Relaxed structures: amorphous SiO2/HfO2 with an oxide layer of 50% Cs and 50% Na

Each slab has the added oxide between SiO2 below and HfO2 above. Learned potentials melted, quenched and relaxed it. DFT then relaxed only its middle, for up to 12 steps.

A slab (Cs4Hf24Na4O100Si24), relaxed in r2SCAN:
156
Lattice="10.5 0 0 0 10.5 0 0 0 29" pbc="T T F"
O 7.592 0.254 5.111
O 5.003 0.852 5.101
O 8.409 8.034 5.116
O 10.147 10.115 5.337
O 2.281 0.068 5.387
O 7.334 5.437 5.488
O 4.732 4.597 5.551
Si 8.635 9.6 5.638
O 6.743 2.852 5.656
Si 6.46 1.243 5.771
O 2.041 4.934 5.824
Si 3.574 0.929 5.899
O 3.147 2.494 5.854
O 9.927 5.965 5.921
Si 8.407 6.592 5.947
Si 6.264 4.363 6.106
Si 3.355 4.049 6.239
Si 0.918 10.482 6.285
Si 0.693 5.272 6.692
O 0.814 1.424 7.008
O 8.428 9.501 7.248
O 3.861 0.274 7.375
O 6.341 0.931 7.364
O 0.218 3.897 7.357
O 7.872 6.981 7.439
O 0.94 9.397 7.489
O 5.873 8.886 7.554
O 6.105 4.55 7.738
O 3.555 4.084 7.865
O 1.153 6.205 7.92
Si 7.405 8.448 7.943
Si 5.293 10.36 8.016
Si 0.314 2.493 8.098
O 9.287 2.164 8.491
Si 4.897 4.13 8.778
Si 0.548 9.45 9.076
O 1.229 2.571 9.43
O 9.721 10.31 9.449
O 5.349 2.728 9.463
Na 8.542 5.842 9.484
Si 1.114 6.605 9.476
O 0.211 7.947 9.531
O 7.541 8.32 9.547
O 5.197 10.381 9.603
Si 9.064 1.241 9.822
O 1.85 10.005 9.848
O 4.584 5.097 9.998
O 5.075 7.561 10.031
O 2.569 6.801 10.086
O 7.519 1.386 10.188
O 0.206 5.509 10.242
Si 6.31 2.352 10.725
Si 4.045 6.465 10.714
Si 6.5 7.847 10.725
Si 0.924 2.367 11.034
O 9.902 1.787 11.099
Si 5.179 10.299 11.221
O 7.136 6.465 11.302
O 6.791 3.726 11.406
Si 2.171 10.259 11.426
O 2.014 1.361 11.643
O 5.556 1.302 11.738
O 6.252 9.142 11.709
O 3.719 9.881 11.748
O 0.936 3.703 11.913
O 8.994 4.788 11.949
Si 0.095 5.122 11.862
Si 7.396 5.059 12.219
O 4.117 6.506 12.275
O 1.194 9.326 12.275
O 0.649 6.125 12.9
Na 2.36 7.418 13.305
O 6.932 5.209 13.691
O 9.427 8.942 13.774
Si 0.39 9.525 13.755
Na 5.514 6.935 14.019
O 0.687 0.565 14.194
Cs 8.871 2.612 14.415
Na 9.798 6.77 14.575
O 1.399 8.781 14.857
Cs 1.922 3.542 14.994
Cs 7.084 9.918 15.214
O 9.889 4.837 15.837
O 3.376 1.012 15.867
O 5.22 7.977 16.036
Hf 1.628 10.495 16.016
Cs 5.093 4.795 16.439
O 0.253 1.372 16.599
O 0.671 9.435 17.594
O 2.977 2.912 17.727
O 8.348 3.086 17.734
Hf 9.579 4.873 17.677
O 3.055 9.898 17.716
Hf 4.143 1.268 17.754
O 8.398 6.651 17.79
O 3.333 6.754 17.813
Hf 4.517 8.375 17.75
O 8.634 10.009 17.962
O 5.642 10.276 18.082
Hf 9.691 1.519 18.209
O 5.732 2.382 18.169
O 0.453 6.347 18.203
Hf 9.847 8.155 18.375
O 0.24 3.426 18.552
O 6.008 4.93 19.125
O 6.03 8.036 19.095
Hf 7.058 3.209 19.327
Hf 2.12 6.609 19.332
Hf 7.166 9.904 19.313
Hf 1.964 2.934 19.375
Hf 7.182 6.438 19.436
Hf 1.833 9.893 19.394
O 0.654 1.09 19.502
O 3.237 1.184 19.746
O 8.103 1.298 19.801
O 0.658 8.275 19.846
O 2.774 4.763 19.876
O 8.496 4.799 19.856
O 3.23 8.343 19.877
O 8.444 8.278 19.9
O 1.973 3.019 21.507
O 7.222 3.023 21.518
O 1.97 6.523 21.511
O 7.218 6.525 21.524
O 1.969 10.014 21.507
O 7.216 10.018 21.52
O 4.502 3.018 21.708
O 9.749 3.021 21.712
O 4.5 6.519 21.705
O 9.747 6.52 21.712
O 4.498 10.016 21.713
O 9.745 10.016 21.716
Hf 3.388 1.267 21.99
Hf 8.637 1.268 22.002
Hf 3.386 4.768 21.99
Hf 8.634 4.769 22.005
Hf 3.383 8.267 21.993
Hf 8.631 8.268 22.006
Hf 0.727 3.017 23.096
Hf 5.972 3.017 23.102
Hf 0.721 6.517 23.098
Hf 5.966 6.518 23.105
Hf 0.725 10.014 23.097
Hf 5.97 10.016 23.105
O 2.02 1.265 23.461
O 4.825 1.269 23.524
O 7.267 1.27 23.473
O 10.08 1.268 23.525
O 2.02 4.764 23.464
O 4.823 4.77 23.522
O 7.266 4.765 23.479
O 10.079 4.771 23.526
O 2.02 8.27 23.471
O 4.823 8.264 23.524
O 7.266 8.272 23.485
O 10.078 8.265 23.529

A slab (Cs4Hf24Na4O100Si24), relaxed in r2SCAN:
156
Lattice="10.5 0 0 0 10.5 0 0 0 29" pbc="T T F"
O 1.678 7.81 5.078
O 2.26 10.498 5.311
O 1.025 2.388 5.52
O 9.948 6.637 5.543
O 1.518 5.007 5.576
O 4.038 8.484 5.73
O 7.526 5.428 5.849
Si 2.509 8.99 5.836
Si 1.042 6.544 5.859
Si 2.102 1.363 6.186
O 3.497 2.172 6.176
O 5.216 6.1 6.21
O 5.687 0.768 6.336
O 5.747 3.474 6.25
Si 0.705 3.779 6.295
O 9.637 4.157 6.269
Si 9.001 5.64 6.397
Si 6.244 4.941 6.696
Si 4.938 7.596 6.738
Si 4.978 2.168 6.79
O 6.199 8.6 7.011
O 2.074 9.091 7.389
O 1.365 6.654 7.458
Si 6.011 10.142 7.477
O 1.629 1.094 7.734
O 0.963 3.523 7.898
O 8.922 6.267 7.889
O 7.383 0.137 8.145
O 4.189 7.248 8.107
O 9.574 1.588 8.194
O 6.573 4.87 8.303
O 4.911 2.234 8.433
Si 1.471 7.997 8.384
Si 0.591 2.062 8.538
O 4.709 10.22 8.503
O 10.448 8.305 8.811
Si 8.236 1.189 9.013
O 7.5 2.591 9.233
Si 9.463 7.051 9.179
Si 4.569 1.021 9.509
Si 6.86 3.996 9.629
Si 3.888 7.297 9.689
O 2.326 7.791 9.738
O 0.844 2.148 10.11
O 10.19 5.911 10.131
O 8.272 7.708 10.079
O 3.173 1.153 10.342
O 4.013 5.853 10.329
O 8.682 0.509 10.394
O 5.561 3.773 10.529
O 4.802 8.282 10.568
O 5.688 0.915 10.661
O 7.899 4.724 10.66
O 2.943 3.7 10.905
Si 2.197 2.292 11.006
Si 4.304 4.544 11.249
Si 9.303 5.187 11.31
Si 8.212 7.814 11.699
Si 8.65 0.343 11.986
O 10.061 3.952 12.007
Si 5.156 8.231 12.169
O 8.877 9.217 12.239
Si 5.655 0.773 12.311
O 9.012 6.497 12.299
O 6.719 7.67 12.258
O 1.575 2.253 12.516
O 7.275 0.844 12.64
O 5.218 9.767 12.647
O 9.765 1.253 12.699
Na 6.552 3.36 12.689
O 4.647 4.76 12.758
Cs 1.718 6.387 12.889
Si 0.033 2.67 12.984
O 4.906 1.839 13.169
O 4.25 7.453 13.168
Na 6.354 6.024 13.952
O 7.787 4.141 14.264
O 10.491 3.161 14.489
Cs 2.981 3.507 14.923
Cs 9.37 8.611 15.24
Cs 4.084 9.304 15.298
Hf 9.105 4.415 15.625
O 0.235 5.774 15.699
Na 6.234 3.527 15.756
O 7.785 6.196 15.886
O 8.49 2.887 16.984
O 8.988 0.018 17.483
Na 0.621 1.091 17.49
O 2.546 2.387 17.483
O 5.669 2.38 17.522
O 5.549 7.578 17.474
O 2.641 10.268 17.503
O 2.415 5.04 17.591
O 5.6 5.046 17.566
Hf 0.626 6.185 17.613
O 5.783 10.396 17.583
O 9.215 5.23 17.72
O 2.259 7.54 17.729
Hf 7.254 6.304 17.759
Hf 7.431 1.242 17.913
O 10.176 7.901 18.005
Hf 4.026 1.207 18.068
Hf 3.957 6.404 18.13
O 7.591 7.951 18.931
O 0.357 2.696 19.026
Hf 2.18 3.629 19.066
Hf 9.22 3.77 19.122
Hf 5.795 8.988 19.061
Hf 2.353 9.119 19.056
Hf 9.244 9.273 19.051
Hf 5.722 3.73 19.175
O 7.52 2.571 19.408
O 4.012 2.581 19.545
O 7.376 5.125 19.544
O 0.556 5.192 19.525
O 4.056 7.874 19.487
O 4.05 5.106 19.642
O 0.571 10.093 19.558
O 4.032 10.362 19.617
O 7.446 10.419 19.584
O 2.257 3.944 21.249
O 2.259 9.194 21.238
O 5.756 9.197 21.238
O 9.259 9.2 21.236
O 5.759 3.944 21.25
O 9.259 3.946 21.252
O 2.258 1.22 21.433
O 5.758 1.221 21.436
O 9.258 1.225 21.434
O 2.259 6.468 21.444
O 5.759 6.469 21.442
O 9.259 6.471 21.432
Hf 0.507 0.106 21.72
Hf 4.007 0.104 21.718
Hf 7.508 0.107 21.719
Hf 0.507 5.354 21.733
Hf 4.008 5.354 21.734
Hf 7.509 5.353 21.734
Hf 2.258 2.686 22.828
Hf 5.758 2.686 22.83
Hf 9.259 2.687 22.832
Hf 2.259 7.943 22.825
Hf 5.759 7.943 22.825
Hf 9.259 7.941 22.819
O 4.006 1.538 23.249
O 0.509 3.98 23.205
O 4.007 3.98 23.203
O 7.507 3.979 23.206
O 0.507 9.232 23.191
O 4.006 9.233 23.192
O 7.505 9.233 23.188
O 0.508 1.537 23.251
O 7.508 1.538 23.253
O 0.504 6.792 23.254
O 4.009 6.793 23.257
O 7.512 6.794 23.254

A slab (Cs4Hf24Na4O100Si24), relaxed in r2SCAN:
156
Lattice="10.5 0 0 0 10.5 0 0 0 29" pbc="T T F"
O 0.426 2.668 5.088
O 3.056 2.138 5.211
O 5.72 2.302 5.154
O 8.345 2.953 5.241
O 6.562 4.777 5.719
Si 6.883 3.196 5.849
Si 9.728 3.36 5.949
Si 4.426 1.811 6.002
Si 1.737 2.535 6.044
O 4.343 6.039 6.043
O 10.031 4.957 6.074
O 3.531 8.483 6.122
O 1.696 6.511 6.222
O 4.562 0.267 6.378
Si 3.181 6.99 6.624
O 1.871 3.975 6.813
Si 5.746 5.693 6.768
Si 0.891 5.282 6.914
O 1.403 1.349 7.12
Si 4.098 9.515 7.245
O 6.633 6.939 7.256
O 4.299 2.592 7.425
O 6.863 2.815 7.444
O 9.836 2.84 7.503
O 9.449 0.381 7.978
Si 0.095 1.511 8.076
O 5.412 4.876 8.129
O 5.341 8.984 8.134
Si 5.512 3.273 8.244
O 3.284 7.019 8.258
O 7.892 8.933 8.306
O 2.936 9.624 8.396
O 0.522 5.616 8.453
Si 6.588 8.017 8.46
O 0.743 8.14 8.573
Si 2.305 8.256 8.935
O 8.718 6.668 8.975
Si 8.33 10.285 8.97
O 6.994 0.682 9.232
Si 10.237 6.93 9.171
O 0.569 1.754 9.587
O 5.732 2.829 9.794
Na 3.563 5.421 9.953
O 6.233 7.511 10.009
O 9.066 10.018 10.388
Si 6.336 1.449 10.526
Cs 8.867 4.184 10.463
O 2.639 8.192 10.473
O 0.083 7.088 10.764
O 5.079 0.623 11.112
Si 1.125 1.595 11.1
O 2.382 0.59 11.173
O 7.688 1.443 11.488
O 1.648 2.987 11.622
O 1.787 5.421 11.551
Si 5.986 7.128 11.562
Si 8.928 0.396 11.729
O 6.359 5.536 11.83
O 4.399 7.111 11.937
O 10.33 1.173 12.003
O 3.943 4.291 11.982
Si 3.108 8.092 11.985
Si 3.749 0.487 12.074
Si 0.717 6.514 12.131
Si 2.36 4.183 12.457
O 6.803 8.083 12.623
O 3.668 9.454 12.626
O 6.051 2.923 12.661
Si 5.427 4.393 12.681
O 1.799 7.6 12.807
O 8.687 9.934 12.978
O 10.141 5.935 13.095
O 3.821 1.452 13.334
Na 8.124 6.38 13.53
Si 7.44 9.185 13.729
O 2.017 4.178 13.988
O 6.417 10.371 14.111
O 5.335 4.96 14.174
Hf 5.613 1.674 14.389
Na 10.398 4.875 15.014
O 8.101 8.395 14.954
O 6.78 2.942 15.366
Na 3.399 4.889 15.453
Cs 2.737 8.189 15.56
O 8.21 5.737 15.677
Hf 6.513 4.858 15.924
Cs 1.739 1.739 15.983
O 4.593 1.367 16.064
Cs 8.648 0.926 16.432
O 4.994 6.173 16.43
O 0.365 6.578 16.429
Hf 9.023 7.49 16.603
O 9.981 9.117 17.363
O 10.408 4.084 17.702
O 2.954 4.451 17.825
O 3.252 9.874 17.797
O 6.465 10.067 17.766
Hf 4.81 0.563 17.904
O 6.277 4.485 17.878
Hf 1.057 5.737 18.124
O 7.774 7.562 18.135
Hf 4.546 5.822 18.32
O 2.735 7.006 18.39
O 4.725 2.205 19.029
O 8.293 2.205 18.976
O 10.374 6.932 19.119
O 1.327 2.128 19.189
O 5.055 7.497 19.276
Hf 6.689 8.773 19.273
Hf 10.126 8.83 19.344
Hf 10.033 3.199 19.409
Hf 3.235 8.704 19.413
Hf 2.933 3.224 19.488
Hf 6.787 3.408 19.476
O 1.404 9.565 19.876
O 8.388 9.71 19.932
O 4.863 9.957 19.884
O 8.361 4.537 19.968
O 1.336 4.625 19.95
O 4.782 4.61 19.968
O 3.107 3.393 21.569
O 6.615 3.391 21.572
O 10.105 3.393 21.572
O 3.106 8.645 21.562
O 6.61 8.64 21.564
O 10.105 8.644 21.561
O 3.109 0.671 21.758
O 6.608 0.668 21.753
O 10.105 0.671 21.756
O 3.104 5.917 21.765
O 6.607 5.917 21.764
O 10.103 5.918 21.764
Hf 1.355 10.057 22.042
Hf 4.857 10.054 22.046
Hf 8.356 10.05 22.042
Hf 1.353 4.803 22.055
Hf 4.856 4.805 22.056
Hf 8.355 4.8 22.059
Hf 3.103 7.393 23.148
Hf 10.104 7.392 23.148
Hf 3.108 2.14 23.151
Hf 6.609 2.133 23.151
Hf 10.105 2.136 23.151
Hf 6.606 7.39 23.151
O 1.357 3.43 23.526
O 4.855 3.431 23.526
O 8.356 3.428 23.534
O 1.352 8.684 23.514
O 4.852 8.685 23.52
O 8.356 8.683 23.52
O 1.356 0.989 23.57
O 4.86 0.989 23.574
O 8.354 0.984 23.572
O 1.353 6.243 23.578
O 4.855 6.245 23.578
O 8.353 6.241 23.581

A slab (Cs4Hf24Na4O100Si24), relaxed in r2SCAN:
156
Lattice="10.5 0 0 0 10.5 0 0 0 29" pbc="T T F"
O 8.34 2.939 5.058
O 9.342 5.638 5.298
O 2.795 9.296 5.489
O 4.373 0.968 5.646
O 0.24 7.899 5.622
O 0.444 3.66 5.656
Si 9.357 4.074 5.744
O 2.63 5.498 5.763
O 7.881 7.636 6.019
O 5.598 9.187 6.069
O 5.832 3.13 6.187
Si 9.432 7.019 6.165
Si 4.148 9.952 6.194
O 2.979 3.093 6.263
Si 1.805 4.212 6.388
O 5.072 6.774 6.356
Si 1.552 8.604 6.361
Si 4.413 2.364 6.495
Si 7.42 2.819 6.466
Si 6.339 7.835 6.633
Si 3.541 6.37 6.811
O 8.438 3.956 7.142
O 2.469 7.542 7.226
O 0.802 9.751 7.225
O 7.462 1.465 7.4
O 9.897 6.681 7.705
O 1.189 4.68 7.845
O 3.784 10.035 7.786
O 4.423 2.023 8.083
O 3.766 5.393 8.086
O 6.7 7.83 8.21
Si 0.62 0.262 8.464
O 9.77 1.144 8.45
O 1.883 1.278 8.464
Si 3.447 0.871 8.648
Si 0.252 5.694 8.706
Si 8.202 1.289 8.854
O 5.988 4.124 9.017
O 7.73 10.211 9.312
Si 4.535 4.784 9.354
O 1.272 6.678 9.552
Si 7.197 8.646 9.551
O 9.691 5.202 9.795
O 0.581 9.923 9.838
O 7.966 2.502 9.862
O 3.8 0.653 10.181
O 3.705 3.704 10.295
Si 6.918 3.671 10.291
O 8.231 7.58 10.259
O 4.815 5.964 10.427
O 3.307 8.26 10.499
O 5.961 8.819 10.611
Si 1.952 7.362 10.838
Si 8.754 6.089 10.883
O 7.528 4.984 10.961
O 5.971 2.94 11.395
Si 4.605 8.597 11.456
Si 0.538 9.851 11.483
Si 3.352 0.593 11.726
Si 4.431 3.284 11.731
O 1.016 8.302 11.745
O 2.514 6.144 11.787
Si 4.13 5.999 11.91
O 1.793 0.338 11.956
Cs 0.248 3.252 12.127
O 9.428 6.292 12.268
O 9.748 10.255 12.262
O 3.692 2.031 12.393
O 4.27 9.915 12.351
O 4.734 7.362 12.531
Na 8.081 8.732 12.548
O 4.412 4.61 12.692
O 7.321 7.761 14.343
O 1.575 3.399 14.467
Na 9.411 6.804 14.45
Na 9.625 0.203 14.587
Cs 2.187 6.322 15.103
O 7.376 0.187 15.17
Cs 3.075 0.82 15.286
Cs 6.918 4.883 15.281
Si 0.907 3.22 15.892
Hf 7.45 8.764 15.944
O 0.129 1.753 16.048
O 5.279 2.514 16.034
O 9.494 8.507 16.006
O 10.234 4.357 16.157
Hf 6.493 1.235 16.654
O 2.07 3.412 17.101
O 6.39 7.27 17.149
O 5.846 9.817 17.194
O 7.987 2.542 17.353
Na 4.351 4.316 17.436
O 3.143 9.494 17.459
O 0.742 6.595 17.581
O 3.586 6.574 17.592
O 8.349 10.102 17.663
Hf 9.675 1.283 17.825
O 8.753 6.484 17.779
Hf 4.651 8.23 17.93
Hf 9.987 8.278 18.017
Hf 10.055 4.941 18.088
O 0.444 10.255 18.102
O 0.069 2.81 18.662
O 6.224 4.731 18.705
O 6.128 1.343 18.843
Hf 7.193 6.516 19.032
Hf 2.191 6.517 19.111
Hf 2.158 9.894 19.116
Hf 7.197 3.064 19.211
Hf 2.024 3.17 19.191
Hf 7.109 10.021 19.236
O 0.965 8.207 19.428
O 2.862 1.307 19.517
O 0.913 4.957 19.516
O 6.041 8.263 19.464
O 3.361 4.66 19.599
O 8.594 4.674 19.597
O 8.602 8.325 19.578
O 8.58 1.241 19.671
O 3.459 8.253 19.671
O 2.165 3.011 21.29
O 7.417 3.01 21.28
O 2.167 6.51 21.292
O 7.418 6.51 21.28
O 2.165 10.012 21.291
O 7.416 10.012 21.281
O 4.691 3.006 21.486
O 9.944 3.008 21.481
O 4.692 6.505 21.484
O 9.945 6.508 21.479
O 4.691 10.006 21.486
O 9.943 10.006 21.482
Hf 3.578 1.257 21.778
Hf 8.83 1.257 21.766
Hf 3.578 4.756 21.777
Hf 8.83 4.757 21.765
Hf 3.58 8.256 21.776
Hf 8.831 8.256 21.765
Hf 0.913 3.006 22.873
Hf 6.167 3.005 22.867
Hf 0.913 6.506 22.873
Hf 6.167 6.505 22.867
Hf 0.913 10.005 22.874
Hf 6.167 10.005 22.868
O 7.46 1.259 23.238
O 2.208 4.756 23.249
O 7.46 4.758 23.236
O 2.208 8.259 23.247
O 7.46 8.258 23.235
O 2.208 1.26 23.25
O 5.021 1.255 23.299
O 10.267 1.256 23.294
O 5.02 4.756 23.298
O 10.266 4.758 23.295
O 5.02 8.255 23.299
O 10.266 8.255 23.295

A slab (Cs4Hf24Na4O100Si24), relaxed in r2SCAN:
156
Lattice="10.5 0 0 0 10.5 0 0 0 29" pbc="T T F"
O 6.88 1.986 5.096
O 9.453 3.037 5.085
O 0.9 5.006 5.189
O 8.8 5.603 5.31
O 7.811 8.13 5.331
O 8.746 0.333 5.469
O 3.539 5.602 5.487
O 6.226 5.941 5.589
O 4.389 0.881 5.748
Si 8.409 1.913 5.672
Si 9.922 4.499 5.705
O 1.839 7.519 5.7
O 4.967 3.49 5.795
Si 7.684 6.596 5.932
Si 5.539 1.998 6.019
Si 2.026 5.938 5.953
O 10.185 8.838 6.018
O 2.057 10.131 6
Si 4.941 5.082 6.105
Si 8.664 9.329 6.079
Si 1.22 8.806 6.442
Si 3.386 0.126 6.79
O 8.416 2.32 7.243
O 10.035 4.465 7.334
O 7.998 6.759 7.547
O 3.985 9.291 7.475
O 5.978 1.661 7.564
O 1.813 5.718 7.554
O 8.048 9.364 7.599
O 4.933 5.23 7.709
O 3.024 1.074 8.033
O 1.68 3.224 8.132
O 1.264 8.725 8.064
Si 0.859 4.606 8.248
O 5.887 7.891 8.258
Si 7.259 2.281 8.358
Si 7.469 8.053 8.399
Si 4.512 8.521 8.777
Si 2.771 2.366 8.942
O 6.715 3.677 9.011
Si 5.236 4.383 9.049
O 4.143 3.189 9.221
O 3.562 7.257 9.165
O 10.271 10.394 9.351
O 7.844 1.329 9.528
Si 0.823 9.16 9.528
O 0.393 4.904 9.77
O 7.832 8.166 9.953
O 4.628 9.469 10.11
Si 9.173 0.693 10.245
O 5.111 5.435 10.294
O 0.157 7.94 10.338
O 2.172 1.945 10.379
O 2.14 9.521 10.381
Si 3.781 6.37 10.516
O 9.986 1.948 10.864
O 2.646 5.296 10.86
Si 1.099 5.019 11.236
Si 3.472 9.099 11.226
O 8.598 10.233 11.392
Si 0.985 2.088 11.478
Si 7.827 8.743 11.518
O 3.707 7.529 11.654
Si 0.003 7.709 11.947
O 1.025 3.614 12.045
Cs 5.899 1.211 12.163
O 0.502 6.175 12.186
O 8.942 7.819 12.31
O 6.469 8.926 12.252
O 1.183 0.961 12.595
O 3.318 9.942 12.596
O 0.9 8.779 12.769
Si 1.782 10.083 13.289
O 1.822 10.197 14.836
Cs 9.567 1.801 14.891
Cs 5.722 8.824 15.419
Cs 5.462 4.938 15.509
Na 2.765 1.427 15.97
O 7.691 3.39 16.187
O 2.815 3.554 16.175
O 8.012 10.411 16.18
Na 6.397 1.582 16.337
Na 0.314 9.159 16.28
Na 0.474 4.382 16.416
O 10.02 2.452 17.616
O 4.631 1.005 17.679
O 9.46 5.311 17.924
O 9.464 8.47 17.927
O 4.171 5.381 17.981
O 6.912 8.471 18.033
O 4.2 8.613 18.042
O 1.71 8.714 18.038
O 2.039 1.61 18.138
Hf 8.247 3.502 18.082
Hf 2.896 3.663 18.113
O 6.914 5.313 18.076
O 1.642 5.36 18.071
Hf 8.131 10.169 18.112
O 7.326 1.614 18.304
Hf 8.258 6.879 18.535
Hf 2.995 6.976 18.559
Hf 3.115 10.37 18.57
O 9.786 0.077 19.28
O 4.499 3.27 19.329
Hf 0.363 1.855 19.399
Hf 5.708 1.602 19.523
Hf 5.574 5.106 19.565
Hf 0.251 5.166 19.618
Hf 5.591 8.623 19.631
Hf 0.321 8.738 19.561
O 9.635 3.483 19.846
O 1.695 3.519 19.928
O 6.895 3.473 19.992
O 4.411 6.908 19.965
O 9.665 6.945 19.955
O 6.959 10.265 19.966
O 4.439 10.405 20.015
O 6.934 6.923 20.087
O 1.677 7.003 20.062
O 1.685 10.365 20.066
O 0.534 1.678 21.698
O 5.785 1.68 21.701
O 0.533 5.173 21.694
O 5.784 5.178 21.702
O 0.532 8.676 21.694
O 5.784 8.678 21.701
O 3.064 1.677 21.892
O 8.314 1.682 21.896
O 3.064 5.179 21.889
O 8.313 5.18 21.895
O 3.063 8.677 21.894
O 8.313 8.681 21.901
Hf 1.949 3.427 22.175
Hf 7.198 3.431 22.185
Hf 1.951 6.926 22.176
Hf 7.201 6.93 22.186
Hf 1.951 10.427 22.177
Hf 7.202 10.432 22.184
Hf 4.537 1.677 23.285
Hf 9.788 1.68 23.284
Hf 4.535 5.177 23.285
Hf 9.789 5.178 23.282
Hf 4.537 8.677 23.286
Hf 9.791 8.678 23.285
O 0.586 3.428 23.654
O 3.392 3.43 23.701
O 5.834 3.428 23.661
O 8.643 3.431 23.709
O 0.587 6.926 23.651
O 3.392 6.927 23.706
O 5.835 6.929 23.66
O 8.645 6.929 23.712
O 0.587 10.423 23.653
O 3.392 10.428 23.707
O 5.835 10.427 23.657
O 8.645 10.434 23.711

A slab (Cs4Hf24Na4O100Si24), relaxed in r2SCAN:
156
Lattice="10.5 0 0 0 10.5 0 0 0 30" pbc="T T F"
O 8.882 0.385 5.392
O 0.942 1.291 5.486
O 3.593 0.827 5.619
O 0.524 9.231 5.615
O 6.196 0.616 5.705
O 0.556 6.672 5.847
Si 10.387 0.167 5.972
O 2.601 3.229 6.128
Si 7.65 1.052 6.238
Si 2.325 1.642 6.228
O 7.774 2.646 6.185
O 9.667 4.363 6.344
O 2.803 8.039 6.351
O 5.389 7.23 6.534
Si 1.197 8.036 6.468
Si 4.857 0.524 6.603
O 7.023 5.058 6.608
O 4.294 5.002 6.939
Si 0.125 5.529 6.913
Si 8.195 3.984 6.964
Si 5.708 5.776 7.196
Si 4.173 8.086 7.212
Si 2.924 4.26 7.343
O 4.696 9.592 7.304
O 10.269 0.291 7.583
O 1.544 5.079 7.573
O 7.701 0.554 7.79
O 2.305 1.253 7.832
O 4.858 1.587 7.861
O 9.619 6.216 8.007
O 0.794 8.129 8.065
O 8.791 8.791 8.487
Si 8.999 10.402 8.493
O 8.339 3.732 8.561
Si 3.509 1.893 8.738
O 3.242 3.494 8.748
O 3.883 7.493 8.706
Si 9.894 7.629 8.743
O 5.988 5.991 8.784
Na 6.191 1.53 9.621
Si 4.936 6.812 9.762
O 9.377 0.493 9.953
O 3.851 1.24 10.139
Si 8.771 3.83 10.151
O 10.355 3.508 10.318
O 10.006 7.327 10.31
O 5.657 8.114 10.419
O 4.193 5.785 10.742
O 7.919 2.513 10.772
O 8.412 5.252 10.844
O 7.166 10.393 10.93
Si 8.412 0.972 11.187
Si 6.675 8.86 11.443
O 1.787 2.033 11.488
Si 9.068 6.668 11.53
Si 3.385 1.812 11.625
Si 0.858 3.397 11.622
O 1.906 4.629 11.593
O 4.123 3.248 11.744
O 7.884 7.837 11.657
Si 3.518 4.823 11.933
Cs 1.142 9.161 12.547
O 3.906 0.631 12.562
O 8.989 0.992 12.658
O 5.893 9.245 12.776
O 10.397 3.23 12.908
O 9.824 6.507 12.872
O 3.842 5.313 13.362
Si 4.713 10.085 13.56
Si 9.966 1.867 13.802
Cs 6.505 3.567 13.983
O 0.7 0.99 14.138
O 3.776 8.931 14.114
O 5.518 0.52 14.612
Na 4.815 6.817 14.56
Na 0.098 6.68 15.01
O 9.045 2.317 15.055
O 1.071 8.65 15.435
Cs 7.957 9.041 15.431
O 6.576 5.896 15.514
Cs 2.494 3.656 15.739
O 3.177 0.592 15.775
Hf 2.839 8.903 16.014
Si 4.753 0.735 16.101
Na 0.872 0.459 16.292
O 3.556 7.067 16.423
O 5.397 2.097 16.697
O 5.023 9.837 16.905
Hf 9.074 2.307 17.185
Hf 6.737 5.711 17.359
O 8.804 0.372 17.518
O 0.452 2.387 17.575
O 8.076 4.189 17.603
O 7.78 7.356 17.689
O 4.929 4.847 17.961
O 1.639 5.778 18.028
O 2.454 9.333 17.999
O 3.143 2.374 18.315
Hf 3.585 6.362 18.257
Hf 5.042 2.671 18.681
O 4.908 7.749 18.809
Hf 4.457 9.699 18.887
O 5.534 0.81 19.147
O 8.669 2.227 19.192
Hf 1.525 2.356 19.468
O 9.883 8.859 19.497
Hf 8.782 0.255 19.57
Hf 8.242 7.56 19.582
Hf 8.473 4.19 19.737
O 9.602 6.05 19.658
Hf 1.352 9.386 19.737
O 2.841 0.375 19.892
O 0.296 0.671 19.858
O 2.664 4.236 19.942
Hf 1.053 5.592 19.876
O 7.048 5.861 19.93
O 2.389 7.479 19.908
O 6.518 3.204 20.038
O 0.09 3.791 19.971
O 7.222 9.352 20.029
O 4.525 9.353 21.091
O 4.464 2.389 21.15
O 4.492 5.894 21.18
O 7.991 0.753 21.571
O 2.046 2.308 21.697
O 8.013 4.153 21.688
Hf 3.518 7.584 21.749
O 7.922 7.585 21.689
O 2.008 9.318 21.731
Hf 3.558 0.678 21.782
Hf 3.554 4.144 21.767
O 2.012 5.891 21.784
Hf 6.448 2.39 22.012
Hf 6.447 5.894 22.012
Hf 6.448 9.391 22.015
O 5.558 0.641 22.637
O 5.559 4.142 22.63
O 5.557 7.641 22.639
O 10.033 2.381 22.669
O 10.032 5.887 22.671
O 10.032 9.385 22.68
Hf 8.97 0.639 23.385
Hf 8.972 4.14 23.372
Hf 8.97 7.64 23.38
O 2.61 0.637 23.558
Hf 1.284 2.386 23.605
O 2.612 4.141 23.557
Hf 1.285 5.888 23.607
O 2.614 7.64 23.568
Hf 1.285 9.385 23.61
O 7.756 2.389 23.731
O 7.754 5.883 23.727
O 7.753 9.385 23.738
O 0.245 4.135 24.445
O 0.244 0.64 24.454
O 0.243 7.634 24.452
